Relaxed structures from a DFT study of CH2C(C)CH adsorbed on Ru(0001) precovered with 3.9 O per nm²

They can include metastable forms and reference structures, such as a clean host or a free molecule. Learned potentials proposed many of the starting structures, and made any amorphous part.

A slab (C4H3O4Ru64), relaxed in rev-vdW-DF2 with the first 32 atoms held:
75
Lattice="10.8425 0 0 -5.4212 9.3898 0 0 0 22.5" pbc="T T F"
Ru 0 1.565 6
Ru 2.711 1.565 6
Ru 5.421 1.565 6
Ru 8.132 1.565 6
Ru -1.355 3.912 6
Ru 1.355 3.912 6
Ru 4.066 3.912 6
Ru 6.777 3.912 6
Ru -2.711 6.26 6
Ru 0 6.26 6
Ru 2.711 6.26 6
Ru 5.421 6.26 6
Ru -4.066 8.607 6
Ru -1.355 8.607 6
Ru 1.355 8.607 6
Ru 4.066 8.607 6
Ru 1.355 0.783 8.138
Ru 4.066 0.783 8.138
Ru 6.777 0.783 8.138
Ru 9.487 0.783 8.138
Ru 0 3.13 8.138
Ru 2.711 3.13 8.138
Ru 5.421 3.13 8.138
Ru 8.132 3.13 8.138
Ru -1.355 5.477 8.138
Ru 1.355 5.477 8.138
Ru 4.066 5.477 8.138
Ru 6.777 5.477 8.138
Ru -2.711 7.825 8.138
Ru 0 7.825 8.138
Ru 2.711 7.825 8.138
Ru 5.421 7.825 8.138
Ru 8.131 1.558 10.246
Ru 5.438 6.26 10.241
Ru -0.007 1.54 10.279
Ru 5.418 1.541 10.302
Ru 2.718 1.567 10.26
Ru -1.384 3.915 10.28
Ru 1.381 3.923 10.271
Ru 4.05 3.911 10.279
Ru 6.788 3.914 10.283
Ru -2.709 6.249 10.287
Ru 2.721 6.242 10.271
Ru 0.014 6.265 10.261
Ru -4.071 8.611 10.271
Ru -1.331 8.613 10.268
Ru 1.33 8.613 10.286
Ru 4.084 8.602 10.275
Ru -0.01 3.131 12.287
Ru 5.407 3.115 12.31
Ru 1.266 0.78 12.379
Ru 6.735 0.761 12.382
Ru 9.552 0.768 12.385
Ru 2.682 3.174 12.368
Ru 8.114 3.224 12.394
Ru -1.422 5.403 12.391
Ru 1.384 5.433 12.361
Ru 6.848 5.433 12.407
Ru -2.74 7.819 12.365
Ru 2.74 7.793 12.362
Ru 5.433 7.928 12.435
Ru 4.121 0.787 12.452
Ru 3.977 5.405 12.46
Ru 0.038 7.856 12.454
O 8.128 1.588 13.545
O 2.637 1.614 13.585
O 0.006 6.151 13.58
C 5.588 6.288 13.632
O -1.424 8.562 13.65
C 3.885 7.831 14.044
C 4.357 6.452 14.356
C 3.592 5.313 14.714
H 3.852 8.589 14.838
H 4.11 4.425 15.082
H 2.563 5.45 15.053

A slab (C4H3O4Ru64), relaxed in rev-vdW-DF2 with the first 32 atoms held:
75
Lattice="10.8425 0 0 -5.4212 9.3898 0 0 0 22.5" pbc="T T F"
Ru 0 1.565 6
Ru 2.711 1.565 6
Ru 5.421 1.565 6
Ru 8.132 1.565 6
Ru -1.355 3.912 6
Ru 1.355 3.912 6
Ru 4.066 3.912 6
Ru 6.777 3.912 6
Ru -2.711 6.26 6
Ru 0 6.26 6
Ru 2.711 6.26 6
Ru 5.421 6.26 6
Ru -4.066 8.607 6
Ru -1.355 8.607 6
Ru 1.355 8.607 6
Ru 4.066 8.607 6
Ru 1.355 0.783 8.138
Ru 4.066 0.783 8.138
Ru 6.777 0.783 8.138
Ru 9.487 0.783 8.138
Ru 0 3.13 8.138
Ru 2.711 3.13 8.138
Ru 5.421 3.13 8.138
Ru 8.132 3.13 8.138
Ru -1.355 5.477 8.138
Ru 1.355 5.477 8.138
Ru 4.066 5.477 8.138
Ru 6.777 5.477 8.138
Ru -2.711 7.825 8.138
Ru 0 7.825 8.138
Ru 2.711 7.825 8.138
Ru 5.421 7.825 8.138
Ru 5.432 1.548 10.237
Ru -1.354 3.909 10.241
Ru 0.029 1.578 10.289
Ru 2.695 1.56 10.28
Ru 8.097 1.576 10.288
Ru 1.348 3.901 10.274
Ru 4.075 3.895 10.253
Ru 6.759 3.894 10.29
Ru -2.696 6.269 10.283
Ru -0.015 6.255 10.292
Ru 2.717 6.266 10.283
Ru 5.406 6.27 10.269
Ru -4.062 8.603 10.251
Ru -1.361 8.591 10.307
Ru 1.375 8.615 10.259
Ru 4.077 8.583 10.267
Ru 9.473 0.787 12.292
Ru 1.355 5.469 12.306
Ru 4.072 0.788 12.367
Ru 1.367 0.87 12.397
Ru 0.082 3.073 12.393
Ru 2.633 3.12 12.399
Ru 8.131 3.1 12.367
Ru 6.726 5.435 12.356
Ru -1.37 5.559 12.396
Ru -2.633 7.776 12.404
Ru -0.07 7.752 12.393
Ru 2.769 7.819 12.355
Ru 5.384 7.841 12.367
Ru 6.814 0.821 12.457
Ru 5.49 3.104 12.506
Ru 4.049 5.605 12.452
O -1.315 3.919 13.551
C 3.923 3.886 13.644
O 1.366 8.485 13.574
O -4.035 8.624 13.552
O 5.372 1.458 13.699
C 6.143 4.473 14.073
C 4.731 4.819 14.384
C 4.184 6.087 14.703
H 6.807 4.1 14.864
H 4.859 6.887 15.019
H 3.156 6.15 15.061

A slab (C4H3O4Ru64), relaxed in rev-vdW-DF2 with the first 32 atoms held:
75
Lattice="10.8425 0 0 -5.4212 9.3898 0 0 0 22.5" pbc="T T F"
Ru 0 1.565 6
Ru 2.711 1.565 6
Ru 5.421 1.565 6
Ru 8.132 1.565 6
Ru -1.355 3.912 6
Ru 1.355 3.912 6
Ru 4.066 3.912 6
Ru 6.777 3.912 6
Ru -2.711 6.26 6
Ru 0 6.26 6
Ru 2.711 6.26 6
Ru 5.421 6.26 6
Ru -4.066 8.607 6
Ru -1.355 8.607 6
Ru 1.355 8.607 6
Ru 4.066 8.607 6
Ru 1.355 0.783 8.138
Ru 4.066 0.783 8.138
Ru 6.777 0.783 8.138
Ru 9.487 0.783 8.138
Ru 0 3.13 8.138
Ru 2.711 3.13 8.138
Ru 5.421 3.13 8.138
Ru 8.132 3.13 8.138
Ru -1.355 5.477 8.138
Ru 1.355 5.477 8.138
Ru 4.066 5.477 8.138
Ru 6.777 5.477 8.138
Ru -2.711 7.825 8.138
Ru 0 7.825 8.138
Ru 2.711 7.825 8.138
Ru 5.421 7.825 8.138
Ru -1.344 8.602 10.249
Ru 0.011 1.588 10.27
Ru 2.742 1.578 10.295
Ru 5.406 1.574 10.274
Ru 8.139 1.586 10.275
Ru -1.352 3.888 10.251
Ru 1.354 3.909 10.255
Ru 4.08 3.891 10.297
Ru 6.789 3.903 10.252
Ru -2.731 6.279 10.294
Ru 0.019 6.28 10.284
Ru 2.707 6.264 10.259
Ru 5.427 6.281 10.277
Ru -4.058 8.594 10.286
Ru 1.356 8.609 10.279
Ru 4.072 8.608 10.253
Ru 1.353 0.805 12.306
Ru 9.52 0.874 12.342
Ru 4.068 5.491 12.303
Ru 6.85 0.79 12.388
Ru 4.072 0.865 12.399
Ru -0.025 3.097 12.443
Ru 2.815 3.086 12.395
Ru 5.364 3.077 12.392
Ru 8.161 3.101 12.443
Ru -1.355 5.507 12.359
Ru 1.359 5.519 12.356
Ru 6.742 5.58 12.386
Ru 0.021 7.75 12.389
Ru -2.784 7.774 12.394
Ru 5.497 7.816 12.421
Ru 2.649 7.746 12.494
O -1.38 8.618 13.546
O 1.465 3.924 13.568
O 6.686 3.962 13.565
C 4.206 8.787 13.627
O -1.355 4.02 13.658
C 1.781 9.088 14.074
C 3.04 8.403 14.419
C 2.925 6.989 14.662
H 0.923 8.786 14.7
H 3.838 6.41 14.844
H 2.005 6.589 15.094
